Relaxed structures from a DFT study of an O vacancy near the interface of amorphous HfO2 on amorphous InGaZnO4

They can include metastable forms and reference structures, such as a clean host or a free molecule. Learned potentials proposed many of the starting structures, and made any amorphous part.

A periodic cell (Ga20Hf40In20O159Zn20, charge +1, net moment 1 μB), relaxed in HSE06:
259
Lattice="11 0 0 0 11 0 0 0 26.3517" pbc="T T T"
O 7.861 1.049 0.067
O 6.035 8.419 0.125
In 1.698 9.324 0.253
O 4.354 5.735 0.436
O 5.143 0.112 0.501
Ga 0.876 4.339 0.729
O 3.417 8.296 0.674
In 9.512 2.166 0.861
O 10.39 5.617 0.884
Zn 5.21 2.045 1.018
O 0.173 7.989 1.133
O 7.643 9.788 1.529
Zn 6.944 7.498 1.607
O 7.172 5.434 1.678
In 4.816 9.582 1.829
In 1.887 1.029 1.923
In 9.691 9.566 1.86
O 0.745 10.294 1.891
O 0.809 2.867 2.031
O 1.825 5.389 1.996
Zn 7.253 0.615 2.051
O 3.635 2.153 2.229
Ga 8.989 5.524 2.202
In 3.605 6.628 2.17
O 8.758 7.46 2.309
O 6.587 2.452 2.4
Ga 0.626 6.787 2.471
O 9.252 0.884 2.603
O 9.225 3.683 2.622
O 5.312 7.762 2.804
Zn 2.899 3.777 2.911
Zn 6.156 4.267 2.905
O 3.203 10.423 2.911
O 1.967 7.833 3.131
O 5.847 10.872 3.387
O 4.457 4.937 3.464
O 10.433 5.954 3.634
Ga 1.62 9.603 3.628
Zn 4.24 0.951 3.728
Zn 8.086 2.53 3.839
In 0.088 3.903 3.781
O 10.238 9.336 3.959
O 1.227 0.572 4.123
In 10.15 0.46 4.507
O 7.604 6.047 4.545
In 9.041 7.629 4.487
O 1.966 4.029 4.627
In 5.714 7.259 4.782
Ga 6.816 10.431 4.85
O 7.228 8.696 5.026
O 10.18 2.668 5.149
O 6.732 3.359 5.064
O 3.596 6.879 5.079
O 8.132 0.745 5.207
O 3.729 1.764 5.393
In 3.667 4.85 5.502
O 1.847 9.289 5.567
Ga 7.227 4.896 5.926
In 1.961 0.775 6.083
Zn 5.398 2.243 6.101
O 5.949 0.154 6.327
O 5.615 5.717 6.333
Ga 2.917 8.001 6.318
O 9.914 7.559 6.43
O 10.863 10.968 6.443
Zn 0.129 9.039 6.574
O 4.658 8.563 6.807
Ga 10.557 3.068 6.899
Ga 7.713 1.053 7.061
O 10.981 4.803 7.288
O 8.296 4.976 7.426
O 3.421 4.383 7.513
Ga 4.802 10.273 7.46
O 0.989 2.04 7.614
Ga 9.723 6.167 7.573
O 3.051 10.832 7.648
O 6.466 2.309 7.72
O 9.149 2.224 7.758
Zn 5.489 7.025 7.771
O 2.047 7.21 7.786
Zn 1.714 5.197 7.896
O 8.398 10.663 8.075
In 10.335 0.48 8.413
O 7.093 7.399 8.739
O 0.492 9.615 8.687
In 7.756 3.535 8.998
O 5.592 10.515 9.075
Zn 2.104 2.167 9.156
Ga 2.345 9.959 9.183
Ga 4.218 4.516 9.25
O 4.395 6.594 9.341
O 10.176 6.773 9.301
In 7.403 9.329 9.254
Zn 5.569 1.438 9.427
O 3.986 2.623 9.576
Ga 2.635 7.119 9.632
O 6.037 4.591 9.811
O 2.307 5.234 9.884
Ga 10.789 8.463 9.966
O 2.317 0.376 10.307
O 7.281 1.914 10.293
O 10.228 0.953 10.394
O 9.191 3.96 10.475
In 6.28 6.643 10.569
O 9.231 9.203 10.632
Ga 9.667 5.701 10.741
O 1.402 7.989 10.801
O 1.439 2.689 10.949
O 6.572 8.889 11.121
In 8.522 0.628 11.38
Zn 0.787 0.637 11.554
In 3.423 1.872 11.601
Ga 1.734 4.404 11.558
O 8.19 6.407 11.554
O 5.332 1.106 11.758
O 0.069 5.234 11.842
Zn 6.537 2.806 11.968
O 3.529 4.003 12.008
Ga 5.761 10.313 12.012
O 4.958 6.741 12.151
In 9.907 3.233 12.392
In 8.544 8.377 12.477
O 0.38 9.93 12.478
O 8.126 2.076 12.919
Ga 4.56 5.17 12.886
Ga 1.108 8.295 12.871
O 7.506 10.561 12.881
O 4.489 9.551 12.989
O 10.868 1.568 13.149
O 6.195 4.285 13.178
O 10.43 7.489 13.234
O 2.667 1.015 13.327
O 2.036 6.726 13.374
O 1.236 3.939 13.548
Zn 7.748 5.703 13.636
Zn 5.521 7.994 13.575
O 9.445 4.586 13.918
O 7.351 7.585 13.88
Zn 10.573 10.704 13.986
Hf 0.241 5.729 14.07
Zn 3.285 10.336 14.222
Hf 1.477 2.172 14.456
Hf 7.414 0.953 14.655
O 4.261 5.458 14.714
O 1.881 8.862 14.706
O 5.664 2.209 15.118
Hf 2.99 7.123 15.239
O 9.054 10.895 15.171
Hf 5.662 4.194 15.43
O 4.747 8.12 15.382
O 0.739 0.305 15.514
O 7.362 5.122 15.585
O 8.448 2.329 15.738
O 1.644 5.674 15.764
O 6.147 10.799 15.791
O 2.913 2.607 15.86
O 0.128 2.761 15.915
O 10.212 5.994 15.857
O 3.383 10.694 16.126
Hf 9.185 4.267 16.16
Hf 10.02 1.136 16.524
Hf 4.55 1.223 16.584
Hf 1.331 9.701 16.742
Hf 5.854 9.005 16.817
O 7.514 7.988 16.97
O 2.404 7.834 17.116
O 10.811 8.226 17.131
O 5.44 4.29 17.376
Hf 0.597 6.376 17.409
Hf 1.78 3.318 17.496
O 10.891 4.316 17.627
O 10.483 10.58 17.755
O 8.325 4.629 17.927
O 5.103 7.401 17.979
O 5.882 1.466 18.074
Hf 6.746 6.097 18.211
Hf 9.053 8.715 18.153
O 9.367 1.943 18.267
O 3.495 2.257 18.274
O 2.24 10.231 18.386
O 2.103 5.131 18.528
O 5.102 9.923 18.537
O 7.968 10.366 18.539
O 1.053 1.959 18.67
Hf 3.555 8.487 19.046
Hf 5.234 3.2 19.185
O 8.134 7.176 19.247
Hf 9.83 3.737 19.278
O 10.594 6.131 19.304
Hf 9.697 0.375 19.623
Hf 2.573 0.822 19.708
O 5.845 5.279 19.749
O 1.686 7.759 19.702
Hf 6.327 0.235 19.763
O 10.012 9.016 19.949
O 6.849 2.498 20.203
O 4.571 1.26 20.39
Hf 1.377 5.757 20.355
O 8.636 4.736 20.514
O 0.544 0.165 20.617
O 3.01 9.913 20.635
O 9.721 2.162 20.73
O 0.413 4.022 20.705
O 4.266 7.588 20.692
O 4.169 3.814 20.807
O 8.128 0.135 20.902
Hf 9.263 6.627 20.927
Hf 0.81 9.118 21.042
O 2.278 1.99 21.392
O 6.002 9.909 21.46
Hf 4.662 5.704 21.614
O 0.16 7.013 21.737
Hf 7.531 3.558 21.765
Hf 0.384 2.222 21.864
O 7.952 7.803 21.886
O 2.534 5.906 21.977
Hf 4.127 2.318 22.335
O 6.503 5.207 22.308
Hf 4.194 9.217 22.273
Hf 7.917 9.759 22.391
O 2.084 8.669 22.61
O 10.084 9.551 22.575
O 8.939 5.58 22.847
O 4.04 0.219 22.858
O 6.16 2.422 22.901
O 5.094 7.381 23.112
O 4.144 4.275 23.223
O 8.71 2.877 23.261
Hf 1.535 6.942 23.438
O 0.605 0.813 23.458
O 0.393 3.38 23.526
Hf 7.245 6.717 23.57
O 8.502 0.106 24.015
O 7.254 8.755 24.119
O 3.251 2.103 24.313
Hf 9.695 4.405 24.346
Hf 10.397 10.416 24.373
O 3.961 9.262 24.512
O 6.108 0.301 24.602
Hf 7.311 1.97 24.574
O 0.09 6.019 24.586
O 2.955 6.337 24.695
Hf 4.112 0.232 24.887
O 5.893 5.847 24.908
O 0.609 8.634 24.902
Hf 1.196 2.062 25.004
Hf 3.989 4.36 25.184
O 8.504 6.337 25.243
Hf 4.576 7.423 25.319
O 8.245 3.578 25.615
O 5.552 3.092 25.763
Hf 7.275 10.01 25.791
O 10.78 0.811 25.92
O 10.746 3.342 25.948
Hf 10.156 7.276 25.854
O 9.297 9.246 25.897
O 2.253 3.692 26.014
O 2.361 0.373 26.139
Zn 6.843 4.79 26.238

A periodic cell (Ga20Hf40In20O159Zn20, charge +1, net moment 1 μB), relaxed in HSE06:
259
Lattice="11 0 0 0 11 0 0 0 26.3517" pbc="T T T"
O 7.841 1.091 0.077
O 6.013 8.434 0.107
In 1.687 9.345 0.228
O 4.34 5.734 0.409
O 5.162 0.104 0.475
O 3.399 8.306 0.644
Ga 0.83 4.345 0.709
In 9.513 2.149 0.897
O 10.358 5.615 0.862
Zn 5.212 2.036 1.001
O 0.175 7.977 1.122
O 7.629 9.8 1.522
Zn 6.943 7.49 1.554
O 7.15 5.424 1.68
In 4.823 9.577 1.807
In 1.857 1.052 1.901
In 9.671 9.53 1.855
O 0.716 10.301 1.856
O 0.736 2.853 1.981
O 1.821 5.382 1.964
Zn 7.239 0.591 2.116
In 3.599 6.638 2.138
O 3.618 2.17 2.197
Ga 8.973 5.513 2.2
O 8.737 7.443 2.305
O 6.544 2.403 2.428
Ga 0.628 6.777 2.464
O 9.206 3.678 2.617
O 9.206 0.908 2.685
O 5.322 7.747 2.747
O 3.187 10.463 2.804
Zn 2.929 3.81 2.864
Zn 6.176 4.22 2.908
O 1.972 7.826 3.116
O 4.493 4.936 3.472
O 5.828 10.816 3.459
O 10.441 5.93 3.62
Ga 1.634 9.623 3.551
Zn 4.235 0.955 3.687
In 0.075 3.849 3.778
Zn 8.139 2.472 3.851
O 10.235 9.28 3.915
O 1.179 0.601 4.087
O 7.654 5.94 4.537
In 9.064 7.589 4.503
In 10.141 0.346 4.58
O 1.974 4.019 4.556
In 5.788 7.107 4.671
Ga 6.766 10.328 4.934
O 3.704 6.899 5.001
O 7.215 8.594 5.033
O 6.78 3.272 5.08
O 10.16 2.616 5.157
O 8.124 0.604 5.279
O 3.761 1.668 5.406
O 2.032 9.439 5.418
In 3.607 4.88 5.493
Ga 7.25 4.813 5.949
In 1.99 0.607 6.044
Zn 5.439 2.153 6.072
Ga 2.986 8.065 6.172
O 5.648 5.66 6.343
O 5.98 0.023 6.49
O 9.854 7.499 6.459
O 10.89 10.717 6.481
Zn 0.341 8.788 6.716
Ga 10.616 2.99 6.9
O 4.648 8.548 6.91
Ga 7.734 0.938 7.108
O 0.086 4.709 7.298
O 1.741 7.397 7.331
O 3.278 4.506 7.487
O 8.331 4.902 7.452
Ga 9.815 6.036 7.512
O 0.97 1.873 7.574
Ga 4.772 10.224 7.615
O 6.502 2.24 7.71
Zn 5.52 7.025 7.73
O 3.026 10.788 7.707
O 9.198 2.114 7.763
Zn 1.712 5.579 8.008
O 8.406 10.57 8.158
In 10.391 0.349 8.432
O 0.586 9.518 8.821
O 7.034 7.357 8.885
In 7.873 3.405 8.99
Zn 2.053 2.112 9.1
Ga 4.166 4.486 9.131
O 4.45 6.495 9.272
O 10.366 6.586 9.257
Ga 2.41 9.899 9.265
Zn 5.545 1.591 9.386
In 7.847 9.09 9.385
O 5.279 10.583 9.352
O 3.892 2.641 9.49
O 6.021 4.402 9.684
O 2.366 5.306 9.999
Ga 0.077 8.197 10.001
O 7.25 1.919 10.328
O 2.277 0.355 10.355
O 10.095 0.764 10.425
O 9.265 3.879 10.503
In 6.339 6.26 10.527
Ga 3.154 6.954 10.537
Ga 9.71 5.636 10.728
O 9.485 8.769 10.685
O 1.359 2.672 10.88
O 1.651 7.974 11.006
O 7.042 9.774 11.178
Ga 5.299 10.409 11.254
In 8.336 0.489 11.428
Zn 0.676 0.537 11.537
Ga 1.672 4.348 11.543
O 8.185 6.304 11.494
In 3.318 1.888 11.562
O 5.232 1.196 11.731
O 4.628 6.733 11.837
O 0.115 5.334 11.857
Zn 6.453 2.773 12.011
O 3.495 3.979 12
In 9.816 3.129 12.427
O 4.387 9.531 12.549
O 0.437 9.94 12.621
In 8.8 8.469 12.679
Ga 4.444 5.202 12.878
O 8.023 2.023 12.96
O 6.139 4.418 13.015
Ga 1.177 8.343 13.018
O 10.929 1.587 13.19
O 2.779 0.972 13.345
Zn 5.507 8.207 13.341
O 8.536 10.49 13.276
O 10.526 7.479 13.378
O 1.304 3.921 13.49
Zn 7.749 5.688 13.499
O 2.113 6.732 13.466
O 7.225 7.561 13.569
O 9.465 4.592 13.874
Zn 10.476 10.784 14.049
Hf 0.314 5.667 14.069
Zn 3.404 10.288 14.147
Hf 1.587 2.148 14.422
O 4.275 5.51 14.679
Hf 7.743 0.927 14.802
O 1.957 8.891 14.773
O 5.881 2.274 15.13
O 4.739 8.205 15.148
Hf 3.026 7.128 15.319
Hf 5.668 4.231 15.397
O 7.35 5.185 15.457
O 0.913 0.348 15.597
O 9.289 10.97 15.635
O 8.732 2.42 15.779
O 3.099 2.68 15.778
O 1.689 5.6 15.829
O 10.249 6.038 15.809
O 6.391 10.841 15.785
O 0.391 2.873 15.88
O 3.832 10.628 16.036
Hf 9.131 4.39 16.138
Hf 4.664 1.331 16.518
Hf 5.696 9.149 16.705
Hf 10.325 1.324 16.762
Hf 1.197 9.676 16.773
O 7.394 8.147 16.954
O 2.302 7.842 17.132
O 10.708 8.248 17.131
O 5.438 4.358 17.327
Hf 1.846 3.429 17.375
Hf 0.546 6.393 17.408
O 10.825 4.327 17.606
O 4.943 7.446 17.804
O 8.244 4.771 17.877
O 10.527 10.61 17.927
O 5.88 1.519 18.078
Hf 8.964 8.827 18.136
Hf 6.652 6.221 18.172
O 1.041 1.901 18.348
O 3.484 2.361 18.25
O 2.311 10.28 18.258
O 9.329 2.016 18.378
O 2.055 5.199 18.523
O 5.12 9.923 18.565
O 7.957 10.476 18.646
Hf 3.501 8.535 19.012
Hf 5.217 3.277 19.172
O 8.048 7.271 19.202
Hf 9.772 3.86 19.296
O 10.542 6.139 19.284
Hf 2.535 0.873 19.625
Hf 9.585 0.466 19.702
O 5.745 5.396 19.695
O 1.619 7.824 19.689
Hf 6.27 0.263 19.784
O 9.923 8.91 19.993
O 6.817 2.602 20.202
O 4.528 1.307 20.354
Hf 1.333 5.81 20.35
O 8.556 4.857 20.486
O 0.476 0.227 20.578
O 0.407 4.04 20.641
O 2.941 9.985 20.585
O 4.215 7.65 20.656
O 9.648 2.278 20.802
O 4.144 3.864 20.786
Hf 9.215 6.76 20.875
O 8.042 0.234 20.999
Hf 0.736 9.167 21.035
O 2.237 2.034 21.313
O 5.947 9.935 21.461
Hf 4.623 5.759 21.594
O 0.116 7.035 21.733
Hf 7.543 3.61 21.778
Hf 0.358 2.273 21.868
O 7.888 7.851 21.891
O 2.499 5.955 21.961
Hf 4.131 9.257 22.242
Hf 4.097 2.364 22.301
O 6.457 5.247 22.274
Hf 7.848 9.802 22.428
O 2.03 8.713 22.578
O 10.038 9.595 22.561
O 3.994 0.26 22.829
O 8.884 5.581 22.834
O 6.13 2.48 22.888
O 5.037 7.417 23.082
O 4.096 4.313 23.197
O 8.684 2.891 23.296
O 0.568 0.843 23.441
Hf 1.495 6.982 23.43
O 0.377 3.423 23.512
Hf 7.217 6.733 23.554
O 8.471 0.112 24.049
O 7.202 8.776 24.131
O 3.217 2.142 24.28
Hf 9.645 4.439 24.359
Hf 10.366 10.438 24.375
O 3.924 9.299 24.483
O 6.082 0.338 24.574
Hf 7.266 2.028 24.589
O 0.059 6.046 24.569
O 2.918 6.37 24.684
Hf 4.089 0.268 24.855
O 5.856 5.874 24.876
O 0.584 8.654 24.885
Hf 1.163 2.083 24.989
Hf 3.944 4.376 25.157
O 8.479 6.372 25.228
Hf 4.548 7.455 25.285
O 8.18 3.644 25.609
O 5.508 3.099 25.743
Hf 10.134 7.293 25.849
Hf 7.244 10.054 25.791
O 10.768 0.813 25.919
O 10.693 3.338 25.926
O 9.276 9.258 25.899
O 2.208 3.713 25.99
O 2.348 0.401 26.111
Zn 6.771 4.828 26.238

A periodic cell (Ga20Hf40In20O159Zn20), relaxed in HSE06:
259
Lattice="11 0 0 0 11 0 0 0 26.3517" pbc="T T T"
O 7.862 1.044 0.066
O 6.045 8.409 0.114
In 1.71 9.316 0.248
O 4.358 5.731 0.438
O 5.151 0.099 0.494
Ga 0.879 4.337 0.728
O 3.425 8.287 0.677
In 9.508 2.166 0.87
O 10.387 5.609 0.883
Zn 5.224 2.033 1.023
O 0.188 7.98 1.123
O 7.642 9.782 1.525
Zn 6.965 7.502 1.601
O 7.18 5.427 1.692
In 4.819 9.578 1.831
In 9.698 9.574 1.848
In 1.889 1.026 1.93
O 0.751 10.295 1.865
O 0.82 2.869 2.03
O 1.836 5.393 1.979
Zn 7.265 0.604 2.063
O 3.646 2.141 2.223
Ga 8.995 5.52 2.217
In 3.62 6.622 2.191
O 8.779 7.462 2.299
O 6.614 2.44 2.39
Ga 0.637 6.781 2.462
O 9.269 0.86 2.598
O 9.233 3.671 2.628
O 5.339 7.763 2.787
Zn 2.909 3.767 2.901
Zn 6.176 4.246 2.929
O 3.198 10.415 2.899
O 1.966 7.833 3.128
O 4.465 4.919 3.444
O 5.849 10.864 3.39
O 10.446 5.946 3.626
Ga 1.595 9.602 3.62
Zn 4.234 0.932 3.733
In 0.1 3.892 3.79
Zn 8.105 2.518 3.861
O 10.29 9.331 3.924
O 1.231 0.583 4.11
In 10.164 0.445 4.521
O 7.648 6.053 4.537
In 9.093 7.636 4.489
O 1.98 4.054 4.606
In 5.767 7.282 4.764
Ga 6.83 10.444 4.855
O 6.719 3.375 5.036
O 3.649 6.904 4.998
O 7.281 8.715 5
O 8.143 0.763 5.2
O 10.181 2.665 5.154
O 3.73 1.736 5.393
In 3.677 4.884 5.484
O 1.884 9.325 5.546
Ga 7.241 4.897 5.912
In 1.975 0.713 6.094
Zn 5.384 2.251 6.112
Ga 2.96 8.015 6.246
O 5.97 0.166 6.328
O 5.64 5.743 6.302
O 9.96 7.544 6.417
O 10.874 10.925 6.434
O 4.7 8.588 6.745
Zn 0.216 8.995 6.682
Ga 10.578 3.053 6.91
Ga 7.724 1.06 7.073
O 0.001 4.787 7.294
O 8.301 4.964 7.411
O 3.436 4.374 7.47
Ga 4.806 10.288 7.455
O 0.994 2.006 7.601
Ga 9.735 6.147 7.554
O 2.052 7.204 7.65
O 6.476 2.327 7.711
Zn 5.544 7.064 7.73
O 3.068 10.842 7.683
O 9.165 2.216 7.767
Zn 1.739 5.247 7.894
O 8.41 10.661 8.064
In 10.365 0.45 8.413
O 7.12 7.433 8.734
O 0.492 9.595 8.694
In 7.773 3.535 9.007
Zn 2.125 2.115 9.136
O 5.606 10.547 9.065
Ga 4.223 4.57 9.208
O 4.447 6.578 9.257
O 10.107 6.767 9.278
In 7.401 9.361 9.274
Ga 2.495 9.86 9.275
Zn 5.554 1.469 9.44
Ga 2.737 7.384 9.52
O 3.981 2.668 9.58
O 6.051 4.578 9.824
O 2.358 5.353 9.826
Ga 10.742 8.454 9.941
O 2.322 0.381 10.303
O 7.287 1.909 10.291
O 10.243 0.94 10.394
O 9.2 3.961 10.493
In 6.272 6.644 10.541
Ga 9.662 5.709 10.743
O 9.206 9.23 10.651
O 1.421 2.743 10.905
O 1.211 7.838 10.855
O 6.545 8.908 11.13
In 8.541 0.65 11.397
Ga 1.733 4.49 11.395
Zn 0.794 0.589 11.545
O 8.172 6.409 11.55
In 3.387 1.918 11.602
O 5.304 1.14 11.744
O 0.077 5.24 11.841
Zn 6.546 2.826 11.957
O 3.443 4.043 12.049
Ga 5.736 10.347 12.009
O 4.938 6.753 12.121
In 9.971 3.245 12.409
In 8.502 8.377 12.474
O 0.429 9.918 12.529
Ga 1.026 8.207 12.73
O 8.134 2.102 12.924
Ga 4.528 5.196 12.877
O 7.48 10.591 12.883
O 4.475 9.579 13.001
O 10.865 1.526 13.141
O 6.16 4.296 13.176
O 2.667 1.037 13.336
O 10.366 7.475 13.259
O 2.001 6.754 13.417
O 1.126 3.914 13.612
Zn 7.736 5.706 13.628
Zn 5.487 8.005 13.554
O 9.416 4.596 13.927
O 7.311 7.583 13.879
Zn 10.579 10.665 14.009
Hf 0.232 5.726 14.094
Zn 3.232 10.33 14.222
Hf 1.451 2.162 14.466
Hf 7.407 0.962 14.645
O 4.249 5.486 14.71
O 1.88 8.875 14.811
O 5.657 2.221 15.107
O 9.042 10.892 15.169
Hf 2.969 7.152 15.265
Hf 5.641 4.21 15.415
O 4.739 8.133 15.385
O 0.724 0.301 15.542
O 7.343 5.128 15.601
O 8.437 2.325 15.75
O 1.639 5.679 15.787
O 6.151 10.813 15.802
O 2.897 2.615 15.869
O 10.202 5.987 15.882
O 0.108 2.741 15.951
O 3.393 10.714 16.136
Hf 9.169 4.261 16.16
Hf 9.999 1.122 16.535
Hf 4.544 1.242 16.576
Hf 1.328 9.688 16.749
Hf 5.847 9.016 16.811
O 7.51 8.001 16.969
O 10.806 8.22 17.149
O 2.407 7.818 17.171
O 5.42 4.279 17.369
Hf 0.591 6.368 17.424
Hf 1.765 3.309 17.505
O 10.883 4.312 17.642
O 10.46 10.569 17.776
O 8.315 4.618 17.935
O 5.104 7.399 17.978
O 5.871 1.462 18.082
Hf 6.736 6.094 18.199
Hf 9.046 8.714 18.159
O 9.355 1.936 18.283
O 3.485 2.256 18.282
O 2.248 10.226 18.396
O 2.095 5.119 18.547
O 5.104 9.911 18.554
O 7.96 10.364 18.556
O 1.046 1.952 18.692
Hf 3.549 8.482 19.047
Hf 5.228 3.199 19.182
O 8.126 7.166 19.242
Hf 9.819 3.733 19.284
O 10.589 6.125 19.319
Hf 9.685 0.374 19.634
Hf 2.568 0.816 19.709
O 5.837 5.275 19.741
O 1.68 7.753 19.727
Hf 6.318 0.229 19.765
O 9.999 8.99 19.967
O 6.843 2.499 20.204
O 4.565 1.255 20.398
Hf 1.371 5.749 20.367
O 8.631 4.736 20.524
O 0.532 0.156 20.626
O 3.004 9.907 20.647
O 9.709 2.161 20.744
O 0.405 4.016 20.717
O 4.263 7.581 20.699
O 4.165 3.811 20.81
O 8.118 0.136 20.914
Hf 9.258 6.63 20.928
Hf 0.803 9.111 21.053
O 2.274 1.984 21.4
O 5.997 9.902 21.468
Hf 4.66 5.699 21.614
Hf 7.528 3.55 21.766
O 0.153 7.005 21.753
Hf 0.38 2.218 21.867
O 7.941 7.799 21.887
O 2.532 5.899 21.987
Hf 4.124 2.313 22.336
O 6.501 5.203 22.306
Hf 4.19 9.209 22.276
Hf 7.912 9.754 22.395
O 2.08 8.662 22.619
O 10.079 9.544 22.582
O 4.036 0.212 22.86
O 6.157 2.418 22.903
O 8.936 5.58 22.857
O 5.094 7.374 23.118
O 4.144 4.271 23.227
O 8.704 2.876 23.271
Hf 1.531 6.937 23.445
O 0.604 0.806 23.461
O 0.388 3.374 23.53
Hf 7.243 6.712 23.574
O 8.501 0.101 24.017
O 7.258 8.75 24.121
O 3.252 2.098 24.312
Hf 9.691 4.401 24.354
Hf 10.394 10.411 24.378
O 3.958 9.256 24.518
O 6.108 0.298 24.598
Hf 7.305 1.971 24.581
O 0.088 6.013 24.594
O 2.954 6.33 24.7
Hf 4.111 0.227 24.887
O 5.892 5.834 24.909
O 0.607 8.628 24.902
Hf 1.195 2.055 25.008
Hf 3.993 4.355 25.187
O 8.498 6.333 25.251
Hf 4.577 7.414 25.327
O 8.244 3.577 25.625
O 5.555 3.08 25.762
Hf 7.271 10.009 25.791
O 10.775 0.809 25.919
Hf 10.153 7.27 25.861
O 9.298 9.244 25.901
O 10.746 3.336 25.952
O 2.253 3.687 26.009
O 2.362 0.371 26.131
Zn 6.845 4.793 26.252
